Relaxed structures: Cu9In4 with Ni on 7 of 36 Cu sites and Sb on 3 of 16 In sites

The cell and atoms relaxed within their starting symmetry. The learned potential PET-MAD chose the sites of any additives.

The crystal (Cu29In13Ni7Sb3), relaxed in r2SCAN:
{"group": "Cm", "cell": {"a": 12.802, "b": 12.84, "c": 9.027, "beta": 90.32}, "sites": [["Cu", "2a", 0.099, 0.5, 0.4042], ["Cu", "2a", 0.1658, 0.5, 0.967], ["Cu", "2a", 0.3265, 0, 0.9624], ["Cu", "2a", 0.4027, 0, 0.3988], ["Cu", "2a", 0.4867, 0.5, 0.6487], ["Cu", "2a", 0.4976, 0, 0.8438], ["Cu", "2a", 0.4999, 0, 0.141], ["Cu", "4b", 0.0007, 0.3299, 0.33], ["Cu", "4b", 0.0024, 0.3162, 0.0325], ["Cu", "4b", 0.1517, 0.1813, 0.3242], ["Cu", "4b", 0.1708, 0.1865, 0.0092], ["Cu", "4b", 0.1757, 0.3255, 0.5013], ["Cu", "4b", 0.1788, 0.1465, 0.6761], ["Cu", "4b", 0.3218, 0.3543, 0.6753], ["Cu", "4b", 0.325, 0.1766, 0.5012], ["Cu", "4b", 0.3279, 0.314, 0.0066], ["Cu", "4b", 0.3499, 0.3187, 0.3239], ["Cu", "4b", 0.4997, 0.0958, 0.5944], ["In", "2a", 0.3089, 0.5, 0.4541], ["In", "4b", 0.1304, 0.3258, 0.8021], ["In", "4b", 0.174, 0.3683, 0.1905], ["In", "4b", 0.329, 0.1343, 0.1841], ["In", "4b", 0.3707, 0.1745, 0.8021], ["In", "4b", 0.4996, 0.3758, 0.1435], ["In", "4b", 0.4999, 0.3108, 0.5377], ["Ni", "2a", 0.0074, 0, 0.3702], ["Ni", "2a", 0.1706, 0, 0.1621], ["Ni", "2a", 0.1775, 0.5, 0.6751], ["Ni", "2a", 0.3202, 0, 0.6713], ["Ni", "2a", 0.3324, 0.5, 0.1584], ["Ni", "4b", 0.0004, 0.1558, 0.8375], ["Sb", "2a", 0.1332, 0, 0.8721], ["Sb", "2a", 0.1965, 0, 0.4524], ["Sb", "2a", 0.3577, 0.5, 0.8736]]}
